Relaxed surfaces of Si21P3Zn3Hg (P-31m)

Miller indices refer to the conventional cell with roughly a = 6.7 Å, c = 30.2 Å. A slab's termination, or an adsorbate's site, needn't be the most stable one. Unless it was free, the lattice is the bulk crystal's, which may come from another functional.

A (20-23) slab (8 Hg, 24 P, 168 Si and 24 Zn atoms), relaxed in r2SCAN+rVV10 with the first 84 atoms held:
224
Lattice="6.7265 0 0 3.3633 62.7914 0 0 0 25.1547" pbc="T T F"
Si 6.727 22.251 10.479
Si 8.969 50.376 10.542
Zn 3.363 15.564 10.563
P 1.122 15.779 10.625
Hg 3.363 43.986 10.712
P 2.243 9.402 10.798
Si 3.363 2.93 10.945
Zn 6.727 9.686 10.882
Si 4.485 37.596 10.882
Si 5.605 31.055 11.009
Si 6.727 24.512 11.134
Si 2.243 38.346 11.1
Si 7.848 59.179 11.071
Si 1.121 3.669 11.16
Si 3.363 31.794 11.223
Si 8.969 52.637 11.197
Si 1.12 17.961 11.258
Si 4.484 25.252 11.349
Si 5.605 59.918 11.286
Si 6.727 53.376 11.412
Si 5.605 18.71 11.475
Zn 3.363 46.62 11.476
Hg 6.727 12.32 11.645
P 7.847 46.904 11.559
P 2.241 40.528 11.732
Si 1.121 5.93 11.815
Zn 6.727 40.742 11.794
Si 3.363 34.055 11.878
Si 5.605 62.18 11.941
Si 5.605 6.68 12.031
Si 4.484 27.513 12.004
Si 5.605 20.971 12.13
Si 7.848 34.795 12.092
Si 6.727 55.638 12.067
Si 6.727 0.128 12.155
Si 2.242 28.252 12.218
Si 7.848 49.086 12.189
Si 3.363 21.711 12.344
Si 4.484 56.377 12.281
Zn 6.727 14.954 12.408
Si 5.606 49.835 12.408
P 4.484 15.238 12.49
P 5.606 8.861 12.665
Zn 3.363 9.146 12.747
Si 7.847 37.056 12.747
Si 6.727 2.389 12.81
Si 2.242 30.514 12.874
Si 4.484 58.639 12.937
Si 4.484 3.129 13.025
Si 3.363 23.972 13
Si 5.605 37.805 12.966
Si 4.485 17.42 13.124
Si 6.727 31.253 13.088
Si 5.605 52.097 13.062
Si 7.848 24.711 13.214
Si 8.969 59.378 13.151
Si 2.242 18.17 13.339
Si 3.363 52.836 13.277
Zn 6.727 46.149 13.361
P 4.485 46.364 13.423
Hg 3.363 11.78 13.51
P 5.606 39.987 13.596
Si 4.485 5.39 13.68
Si 6.727 33.515 13.743
Zn 3.363 40.271 13.679
Si 8.969 61.64 13.806
Si 2.243 6.139 13.897
Si 7.848 26.973 13.869
Si 3.363 55.098 13.932
Si 2.242 20.431 13.995
Si 4.484 34.254 13.957
Si 6.727 62.379 14.02
Si 5.605 27.712 14.083
Si 4.483 48.546 14.055
Si 7.848 55.837 14.146
Si 6.727 21.17 14.209
Zn 3.363 14.414 14.273
Si 8.968 49.295 14.272
P 1.121 14.697 14.356
Hg 3.363 42.905 14.442
P 2.241 8.321 14.529
Zn 6.727 8.536 14.591
Si 4.484 36.515 14.613
Si 3.363 1.849 14.676
P 2.407 8.324 6.749
Si 4.458 37.41 7.137
Hg 2.05 15.826 7.158
Zn 0.609 9.523 7.288
Si 3.244 2.934 7.376
Si 5.462 31.181 7.418
P 2.704 41.027 7.427
P 7.814 48.634 7.424
Si 6.536 24.911 7.55
Si 7.7 59.535 7.459
Si 2.712 38.83 7.719
Si 5.598 20.152 7.763
Si 8.624 52.935 7.842
Si 1.57 4.415 7.941
Si 3.851 32.756 7.996
Si 6.062 61.099 8.046
Si 1.346 6.804 8.079
Si 4.913 26.497 8.092
Si 3.58 35.215 8.133
Si 6.623 1.084 8.248
Zn 3.09 48.102 8.194
Si 7.029 54.551 8.18
Si 2.234 0.749 8.319
Si 7.302 18.775 8.267
Si 4.517 28.929 8.331
Zn 7.386 41.1 8.309
Si 6.881 57.021 8.278
Si 5.719 22.566 8.362
Si 2.2 29.307 8.405
Si 7.741 50.629 8.539
Si 5.437 51.036 8.545
Si 5.848 7.482 8.579
P 4.404 16.405 8.628
Zn 6.704 16.428 8.645
Zn 3.288 9.389 8.667
Si 8.093 35.634 8.69
P 5.632 9.709 8.755
Si 4.736 57.532 8.967
Si 6.664 3.267 9.114
Si 3.622 23.036 9.118
Si 2.201 31.535 9.144
Si 7.804 37.873 9.054
Si 5.531 38.529 9.058
Si 4.427 4.017 9.196
Si 4.424 59.823 9.183
Si 4.548 18.545 9.318
Si 3.252 25.297 9.254
Si 6.652 32.172 9.262
Si 7.699 25.817 9.45
Zn 6.973 47.627 9.406
Si 5.506 53.224 9.372
Si 8.864 60.423 9.37
Si 3.278 53.894 9.507
Si 2.337 19.308 9.647
P 5.642 40.746 9.663
Zn 3.336 41.163 9.737
P 4.638 47.519 9.704
Si 4.434 6.278 9.951
Si 6.666 34.413 10.018
Si 8.986 62.701 10.043
Si 7.834 28.089 10.112
Si 3.3 56.155 10.191
Si 2.249 7.191 10.252
Si 2.24 21.554 10.271
Si 4.5 35.327 10.304
Si 4.525 49.737 10.304
Si 3.402 0.655 10.36
Si 5.614 28.803 10.414
Si 7.824 56.944 10.455
Hg 6.722 43.734 11.015
Hg 6.731 43.157 14.139
Si 5.629 29.947 14.699
Si 7.839 58.088 14.74
Si 6.688 23.445 14.795
Si 1.123 2.546 14.884
Si 1.114 16.909 14.903
Si 2.202 37.154 14.851
Si 8.954 51.564 14.851
Si 3.427 30.736 14.964
Si 5.62 58.803 15.043
Si 4.467 24.19 15.111
Si 6.787 52.478 15.137
Si 5.656 17.822 15.204
Zn 3.39 45.728 15.418
Si 1.027 4.791 15.508
P 8.816 39.372 15.451
P 7.811 46.145 15.492
Si 3.449 32.997 15.648
Zn 6.48 39.264 15.749
Si 5.754 61.075 15.705
Si 5.541 5.555 15.837
Si 4.589 26.469 15.785
Si 7.947 33.667 15.783
Si 6.801 54.719 15.893
Si 3.475 61.594 15.9
Si 6.468 1.064 16.036
Si 5.663 20.082 15.959
Si 3.425 20.833 16.04
Si 2.303 27.068 15.971
Si 4.525 55.356 16.011
Si 7.922 48.362 16.096
Si 5.649 49.018 16.101
Si 1.99 29.36 16.188
P 4.458 14.391 16.4
Zn 3.385 7.672 16.51
P 5.686 7.694 16.527
Zn 6.802 14.711 16.487
Si 5.36 51.258 16.464
Si 4.242 16.618 16.576
Si 8.016 35.855 16.609
Si 5.713 36.262 16.616
Si 4.371 1.534 16.792
Si 7.856 23.35 16.836
Zn 6.067 45.792 16.846
Si 4.526 57.584 16.75
Si 8.936 57.962 16.823
Si 2.788 5.325 16.887
Si 3.467 23.016 16.907
Si 6.572 29.87 16.876
Si 6.424 32.34 16.975
Zn 3.637 38.789 16.961
Si 3.147 51.676 17.021
Si 2.018 17.296 17.076
Si 7.391 25.792 17.109
Si 8.54 60.394 17.062
Si 1.793 19.685 17.214
Si 9.602 54.135 17.159
Si 4.83 33.956 17.313
Si 4.492 3.947 17.392
Si 4.015 48.061 17.436
Si 6.917 61.98 17.605
Si 5.753 27.356 17.696
P 5.639 38.257 17.731
P 4.022 45.864 17.728
Si 7.991 55.71 17.736
Si 6.846 21.166 17.779
Zn 2.754 14.577 17.866
Hg 1.314 8.273 17.997
Si 8.995 49.481 18.017
P 0.956 15.776 18.405

A (3-1-23) slab (10 Hg, 30 P, 210 Si and 30 Zn atoms), relaxed in r2SCAN+rVV10 with the first 107 atoms held:
280
Lattice="17.7967 0 0 1.2712 30.8701 0 0 0 24.8712" pbc="T T F"
Si 16.526 4.314 10.535
Si 6.779 7.523 10.486
Zn 8.898 10.95 10.486
Si 8.475 1.106 10.584
Si 1.695 28.767 10.632
Si 2.542 1.857 10.748
Si 10.593 5.066 10.7
Si 0.849 8.285 10.653
Si 3.39 22.349 10.729
Si 11.441 25.558 10.68
Si 13.137 19.13 10.776
Si 5.509 26.31 10.845
Si 13.559 29.519 10.797
Si 7.203 19.892 10.942
Si 15.254 23.101 10.894
Zn 5.085 16.536 10.958
P 16.949 16.754 11.007
P 0.846 10.504 11.14
Hg 8.898 13.629 11.073
Si 10.593 7.366 11.204
Zn 12.712 10.793 11.203
Si 12.288 0.949 11.301
Si 2.542 4.157 11.252
Si 5.509 28.61 11.349
Si 14.407 4.909 11.417
Si 4.661 8.128 11.372
Si 7.203 22.192 11.446
Si 15.254 25.401 11.397
Si 6.356 1.7 11.465
Si 16.949 18.973 11.491
Si 17.373 29.361 11.514
Si 1.271 22.944 11.61
Si 9.322 26.152 11.562
Zn 8.898 16.308 11.66
P 2.967 16.597 11.723
Si 11.017 19.735 11.658
Hg 12.712 13.472 11.79
Si 14.407 7.209 11.92
P 4.661 10.348 11.856
Zn 16.526 10.565 11.904
Si 16.102 0.792 12.017
Si 6.356 4 11.969
Si 0.424 4.752 12.134
Si 8.474 7.971 12.087
Si 1.271 25.244 12.114
Si 9.322 28.453 12.066
Si 10.17 1.543 12.182
Si 2.965 18.816 12.209
Si 11.017 22.035 12.163
Si 3.39 29.204 12.23
Si 5.085 22.787 12.327
Si 13.136 25.995 12.279
Zn 12.712 16.151 12.376
P 6.779 16.44 12.439
Si 14.831 19.578 12.376
Si 0.423 7.052 12.637
P 8.475 10.19 12.574
Zn 2.542 10.479 12.637
Si 2.119 0.635 12.734
Si 10.17 3.843 12.686
Si 12.289 7.814 12.804
Si 5.085 25.087 12.831
Si 13.136 28.296 12.783
Si 13.983 1.386 12.899
Si 4.237 4.595 12.851
Si 6.781 18.659 12.927
Si 14.831 21.878 12.88
Si 7.203 29.047 12.947
Si 8.898 22.63 13.044
Si 16.949 25.838 12.996
Zn 16.526 16.065 13.109
Si 0.847 19.421 13.093
Hg 2.542 13.158 13.224
P 10.593 16.283 13.158
P 12.287 10.033 13.291
Si 13.983 3.686 13.403
Si 4.237 6.895 13.355
Zn 6.356 10.322 13.354
Si 5.932 0.478 13.451
Si 16.102 7.657 13.522
Si 8.898 24.93 13.548
Si 16.949 28.139 13.5
Si 17.797 1.229 13.616
Si 8.051 4.438 13.568
Si 10.594 18.502 13.642
Si 18.644 21.721 13.597
Si 2.966 25.681 13.713
Si 11.017 28.89 13.664
Zn 2.542 15.837 13.81
Si 4.661 19.264 13.809
Si 12.712 22.473 13.761
Hg 6.356 13.001 13.94
P 14.408 16.126 13.873
P 16.102 9.876 14.006
Si 17.797 3.529 14.12
Si 8.051 6.738 14.071
Zn 10.17 10.094 14.055
Si 9.746 0.321 14.168
Si 2.118 7.5 14.238
Si 2.966 27.982 14.217
Si 3.814 1.072 14.333
Si 11.865 4.281 14.284
Si 4.661 21.564 14.314
Si 12.712 24.773 14.265
Si 14.406 18.345 14.36
Si 6.78 25.524 14.43
Si 14.831 28.733 14.381
P 17.59 11.462 7.089
Si 9.87 25.422 7.214
Si 1.773 22.305 7.311
Si 14.905 23.654 7.338
Zn 11.701 9.859 7.367
Si 5.185 26.882 7.41
Si 1.448 4.981 7.474
Si 9.619 8.329 7.54
P 16.654 17.759 7.458
Si 6.794 20.62 7.5
Si 18.162 9.38 7.578
Si 13.084 30.3 7.695
Si 12.529 5.816 7.756
Si 4.421 2.489 7.857
Si 11.224 19.643 7.928
Si 7.749 26.765 7.926
Si 15.476 30.135 7.858
Si 10.236 6.114 7.988
Si 2.618 9.34 8.043
P 3.512 11.344 7.969
P 1.097 17.99 7.983
Si 17.468 23.618 7.951
Si 2.072 2.836 8.074
Si 9.255 20.945 8.065
Zn 2.963 16.425 8.191
Si 14.002 25.59 8.234
Si 10.955 1.41 8.295
Si 12.992 8.052 8.345
Hg 7.348 13.674 8.282
Si 15.663 19.579 8.251
Si 5.878 22.557 8.315
Si 4.315 28.809 8.336
Hg 2.378 13.901 8.447
Si 8.767 2.165 8.478
Si 2.102 29.693 8.482
Zn 15.923 11.382 8.558
Zn 7.185 16.254 8.582
Si 1.591 20.182 8.629
Si 9.695 23.271 8.567
Si 3.627 23.362 8.627
Si 11.743 26.479 8.554
P 5.137 17.236 8.704
Si 4.936 4.461 8.849
Si 17.421 5.534 8.782
Si 7.711 8.878 8.755
P 7.214 11 8.799
Zn 11.317 17.411 8.81
Si 13.396 20.399 8.767
Si 14.678 1.203 8.923
Si 17.014 7.823 8.984
Zn 1.291 11.382 9.02
Si 17.733 25.652 8.988
Si 8.047 28.796 8.962
Si 0.914 1.132 9.114
Si 8.968 4.46 9.054
Si 3.942 25.728 9.124
Si 11.956 28.842 9.123
Hg 15.387 14.083 9.198
Si 5.555 19.456 9.229
Si 13.66 22.713 9.21
Si 2.907 5.493 9.269
Si 12.742 2.361 9.373
Zn 15.345 16.979 9.359
Si 15.681 26.689 9.434
Si 6.047 29.885 9.397
Si 10.996 8.767 9.462
P 9.141 17.088 9.464
P 11.062 11.014 9.558
Si 7.585 23.55 9.565
Zn 5.053 10.926 9.654
Si 17.318 20.416 9.662
Si 12.709 4.636 9.805
Si 2.957 7.767 9.773
Si 14.827 8.372 9.839
Si 4.67 1.301 9.884
Si 15.67 28.991 9.917
Si 16.622 1.968 9.991
Si 6.877 5.203 9.952
Si 9.333 19.325 10.008
P 13.145 16.931 10.147
Si 17.342 22.674 10.097
Si 7.594 25.81 10.062
Si 1.829 26.45 10.105
Si 9.901 29.646 10.059
Zn 1.264 16.951 10.171
Si 3.406 20.073 10.193
Si 11.476 23.268 10.163
P 14.839 10.588 10.35
Si 16.549 22.305 14.431
Si 8.507 19.041 14.457
Zn 6.23 15.847 14.646
P 1.966 9.741 14.727
P 18.186 15.93 14.696
Si 3.745 3.388 14.836
Si 11.799 6.596 14.824
Si 13.498 0.193 14.928
Zn 13.99 10.066 14.855
Si 8.508 21.309 14.945
Si 7.635 0.78 15.037
Si 15.692 4.067 14.99
Si 5.978 7.312 15.008
Hg 14.18 12.911 14.979
Si 18.202 18.208 15.006
Si 16.627 24.6 14.955
Si 6.722 27.847 14.968
Si 18.653 28.422 15.109
Si 10.504 25.125 15.207
Zn 10.003 15.683 15.306
Si 12.228 19.143 15.348
Si 2.486 22.005 15.262
Si 7.598 3.039 15.499
Si 15.725 6.356 15.48
Si 18.609 30.685 15.538
P 6.08 9.567 15.554
Hg 17.525 12.717 15.589
P 4.09 16.096 15.621
Si 10.56 27.416 15.58
Si 1.68 4.232 15.677
Si 9.653 7.228 15.738
Zn 3.905 9.755 15.744
Zn 17.665 9.865 15.7
Si 2.78 24.281 15.694
Si 11.428 1.047 15.752
Si 4.644 28.634 15.82
Si 4.351 18.353 15.914
Si 12.359 21.508 15.859
Si 6.404 21.653 15.917
Si 14.474 24.932 15.869
Si 15.425 0.997 16.002
Si 5.652 4.163 15.952
Si 16.063 18.782 15.992
Si 13.689 7.307 16.057
Si 18.566 25.318 16.13
Si 8.656 28.599 16.073
P 9.72 9.482 16.25
P 7.892 15.748 16.25
Si 10.127 22.414 16.241
Zn 13.896 16.287 16.274
Si 11.611 3.297 16.412
Si 1.994 6.455 16.37
Si 6.711 24.066 16.368
Si 3.578 0.035 16.456
Si 9.404 4.03 16.517
Si 8.277 17.99 16.54
Si 2.04 19.015 16.522
Si 16.486 21.115 16.473
Si 14.582 27.394 16.465
Si 1.375 0.725 16.557
Zn 7.807 10.717 16.575
Si 14.477 22.524 16.589
Si 12.437 28.24 16.601
Si 17.594 7.202 16.676
Si 10.833 17.895 16.831
Hg 7.821 13.247 16.886
P 11.665 15.904 16.94
Zn 17.4 16.246 16.883
Si 3.621 26.879 16.932
Si 11.554 30.307 16.93
Si 0.508 2.751 17.02
Si 6.17 6.091 16.995
Zn 11.805 9.503 16.975
Si 15.906 2.946 17.064
P 14 9.201 17.099
Zn 2.225 16.564 17.05
Si 9.157 24.306 17.14
Si 9.171 30.543 17.122
Si 6.246 19.424 17.159
Si 1.265 21.154 17.22
Si 1.248 27.275 17.162
Si 4.494 24.782 17.279
Si 8.566 5.949 17.355
P 15.545 17.308 17.641
P 17.179 8.976 17.762

A (21-31) slab (10 Hg, 30 P, 210 Si and 30 Zn atoms), relaxed in r2SCAN+rVV10 with the first 104 atoms held:
280
Lattice="17.7967 0 0 -6.356 30.2355 0 0 0 24.9976" pbc="T T F"
Zn 1.271 18.04 10.469
Si -0.847 27.663 10.502
Si 15.254 6.062 10.608
Si 9.322 6.83 10.552
Si 5.085 26.896 10.558
Hg 1.271 15.305 10.669
Si 5.085 24.548 10.73
Si 3.39 2.946 10.835
Si 15.254 3.713 10.779
Si 11.017 23.78 10.786
P 7.202 12.275 10.89
Zn 1.271 12.57 10.869
Si 3.39 0.597 11.007
Si -0.847 20.654 11.013
Si 11.017 21.432 10.957
Si 13.135 9.231 11.112
Si 7.204 10.009 11.055
Si 2.966 30.066 11.063
Zn 5.085 18.166 11.196
P -0.848 18.388 11.181
Si 2.966 27.717 11.234
Si 1.271 6.115 11.34
Si 13.136 6.883 11.284
Si 8.898 26.95 11.29
Si 1.271 3.767 11.511
Si -2.966 23.833 11.518
Si 8.898 24.601 11.462
Si 7.203 3 11.567
P 11.017 12.328 11.621
Zn 5.085 12.551 11.606
Si 7.203 0.651 11.739
Si 2.965 20.707 11.747
Si -2.966 21.486 11.69
Si -0.848 9.284 11.845
Si 11.017 10.063 11.789
Si 6.78 30.119 11.795
Zn 8.898 18.147 11.933
P 2.967 18.442 11.911
Si -0.847 6.936 12.016
Si -5.085 27.003 12.022
Si 6.78 27.77 11.966
Si 5.085 6.169 12.072
Hg 8.898 15.412 12.133
Si 5.085 3.82 12.243
Si 0.848 23.887 12.25
Si -5.085 24.655 12.194
Si 11.017 3.053 12.299
Zn 8.898 12.677 12.333
P 14.831 12.382 12.355
Si 0.847 21.539 12.421
Si 11.017 0.704 12.471
Si 14.83 10.116 12.519
Si 6.781 20.761 12.479
Si 10.593 30.172 12.527
Si 2.967 9.338 12.576
P 6.779 18.495 12.643
Si 2.966 6.99 12.748
Zn 12.712 18.2 12.665
Si 10.593 27.824 12.698
Si 8.898 6.222 12.804
Si -1.271 27.057 12.754
Hg 12.712 15.465 12.865
Si -1.271 24.708 12.926
Si 14.831 3.106 13.031
Si 8.898 3.874 12.975
Si 4.661 23.94 12.982
P 0.846 12.435 13.086
Zn 12.712 12.73 13.064
Si 14.831 0.758 13.203
Si 10.594 20.814 13.209
Si 4.661 21.593 13.153
Si 6.779 9.391 13.308
Si 0.849 10.169 13.251
Si -3.39 30.226 13.259
Zn -1.271 18.326 13.392
P 10.593 18.549 13.377
Si -3.39 27.877 13.43
Si 12.712 6.276 13.536
Si 6.78 7.043 13.48
Si 2.542 27.11 13.486
Si 12.712 3.927 13.707
Si 8.475 23.994 13.714
Si 2.542 24.761 13.658
Si 0.847 3.16 13.763
P 4.661 12.488 13.817
Zn -1.271 12.711 13.802
Si 0.847 0.811 13.935
Si -3.391 20.868 13.942
Si 8.475 21.646 13.886
Si 6.78 0.044 13.991
Si 10.593 9.445 14.041
Si 4.661 10.223 13.985
Zn 2.542 18.307 14.129
P -3.389 18.602 14.107
Si 10.593 7.097 14.212
Si 6.356 27.163 14.218
Si 0.424 27.931 14.162
Si -1.271 6.329 14.268
Hg 2.542 15.572 14.329
Si 16.526 3.98 14.439
Si 12.288 24.047 14.446
Si 6.356 24.815 14.39
Si 4.661 3.213 14.495
Zn 2.542 12.837 14.528
P 6.344 11.525 6.824
P -2.842 18.315 7.236
Si 1.55 29.653 7.294
Si 13.902 4.787 7.437
Si 10.641 21.197 7.447
Si 3.715 25.799 7.414
Si 3.143 0.201 7.536
Si 11.741 8.663 7.478
Si 0.085 3.056 7.701
P 9.96 11.912 7.662
Si -2.594 20.34 7.718
Si 7.66 24.081 7.711
Si 7.048 9.687 7.84
Si 2.36 2.331 7.9
Zn 1.391 11.097 7.939
Si 9.909 23.331 7.889
Si 2.245 27.527 8.042
Si 5.643 0.337 8.112
Si 12.462 6.519 8.086
P 1.209 18.198 8.069
Si 13.068 21.387 8.141
Si 11.536 27.061 8.056
Si 0.124 5.304 8.214
Si 4.023 6.075 8.166
Si 9.538 9.803 8.174
Zn 4.58 11.732 8.155
Si 7.689 26.337 8.224
Si 5.49 27.216 8.247
Si 15.695 6.182 8.258
Zn 3.387 17.825 8.273
Si -0.335 23.726 8.331
P 13.676 11.891 8.369
Si 9.82 2.736 8.526
Si 1.427 20.34 8.512
Si 5.936 2.575 8.581
Si 3.969 3.793 8.649
Si 15.515 8.49 8.641
Zn 7.878 12.145 8.588
Si -4.349 23.612 8.584
Si 11.498 24.81 8.599
Si 5.33 29.543 8.619
Si 9.598 0.369 8.718
Si -0.647 21.427 8.75
Si 13.47 9.709 8.767
Si 5.493 20.661 8.78
Zn 7.374 17.247 8.881
P 5.447 18.397 8.866
Si 7.719 6.012 9.033
Si 1.696 8.941 8.954
Hg 4.041 15.163 9.041
Si 9.466 27.606 9.038
Si 1.897 6.603 9.053
Hg 7.247 14.713 9.149
P -0.353 11.994 9.239
Si 3.362 23.97 9.228
Si 9.251 29.905 9.181
Si 13.536 3.102 9.288
Si 7.828 3.675 9.321
Zn 11.573 12.137 9.324
Si -2.343 24.483 9.262
Zn -2.327 18.021 9.443
Si 9.401 20.614 9.427
Si 3.351 21.502 9.406
Si -2.65 26.763 9.397
Si 13.497 0.641 9.459
Zn 11.384 17.949 9.484
Si -4.533 29.982 9.526
Si 5.634 8.981 9.633
Si -0.452 9.745 9.595
P 9.221 18.312 9.607
Si 5.605 6.661 9.831
Si -4.756 27.659 9.762
Hg -2.106 15.197 9.932
Si 1.203 26.749 9.928
Si 11.371 5.916 10.008
Zn 15.168 12.364 10.02
Si 7.21 23.757 10.035
Si 1.196 24.427 10.007
Si -0.407 2.959 10.06
Si 11.377 3.589 10.057
P 3.418 12.103 10.064
Si 17.459 0.605 10.247
Si 7.232 21.404 10.195
Si 3.45 9.82 10.306
Si 9.324 9.167 10.431
P 13.33 18.278 10.439
Si 13.129 20.555 10.36
Si -0.86 30.017 10.398
Si 4.674 0.859 14.6
Si 8.481 10.322 14.638
P 8.28 12.598 14.558
Si 12.286 21.709 14.566
Si 0.363 21.057 14.692
Si 10.507 0.036 14.75
Si 14.379 9.473 14.802
P 0.396 18.774 14.934
Si 10.233 27.287 14.941
Si 4.221 27.918 14.937
Si 2.618 6.45 14.991
Si 14.4 7.12 14.963
Zn 6.442 18.513 14.978
Si 10.239 24.961 14.99
Si 2.611 4.128 15.069
Hg 5.92 15.68 15.066
Si 8.57 3.217 15.235
Si -1.791 24.216 15.167
P 12.389 12.565 15.39
Si 4.266 21.132 15.403
Si -1.82 21.895 15.365
Si 14.469 0 15.538
Si 8.347 0.895 15.471
Zn 10.227 12.928 15.514
Si 6.464 4.113 15.601
Si 0.462 9.374 15.591
Si 12.209 10.262 15.57
Zn 6.141 12.856 15.554
Si 6.157 6.394 15.736
Zn 10.037 18.74 15.674
Si -4.014 27.202 15.676
Si 8.075 27.774 15.71
Si 12.359 0.972 15.816
Si 0.451 6.906 15.77
Hg 14.364 16.164 15.848
P 4.166 18.883 15.758
Si 1.917 24.274 15.945
Si 12.145 3.271 15.96
Hg -0.227 15.714 15.957
Si 2.118 21.936 16.043
Si -3.905 24.865 15.965
P -1.634 12.48 16.132
Zn 14.237 13.629 16.117
Si 4.46 9.45 16.248
Si -1.679 10.216 16.218
Si 8.141 21.168 16.23
Si 0.571 0.273 16.28
Si -0.155 27.084 16.348
Si 16.28 1.334 16.378
Si 10.113 6.066 16.399
Si 8.163 7.265 16.414
Zn 13.732 18.732 16.41
Si 6.096 22.387 16.356
Si -2.122 28.302 16.417
Si 2.387 10.537 16.486
Si 11.79 28.141 16.472
P 7.934 18.985 16.628
Si 4.149 7.15 16.666
Zn 0.427 13.052 16.724
Si 5.915 24.695 16.74
Si 16.12 3.661 16.751
Si 13.921 4.54 16.774
Zn -0.766 19.145 16.842
Si 12.073 21.073 16.823
Si -0.209 24.802 16.831
Si 3.69 25.572 16.783
Si 4.527 0.304 16.886
Si 10.074 3.815 16.942
Si 8.542 9.49 16.857
P 2.604 12.678 16.928
Si 9.148 24.358 16.912
Si 1.569 3.35 16.955
Si 11.701 7.546 17.108
Zn 2.423 19.78 17.058
Si 1.453 28.546 17.097
Si -3.234 21.189 17.158
Si 13.95 6.796 17.287
Si 6.407 10.537 17.279
P 11.65 18.965 17.335
Si 3.728 27.821 17.297
Si 7.027 0.44 17.462
Si 9.87 22.214 17.519
Si 0.099 5.078 17.584
Si 10.97 9.68 17.55
Si 7.708 26.09 17.561
Si 2.264 1.223 17.704
P 6.655 12.562 17.761
P -2.53 19.352 18.173
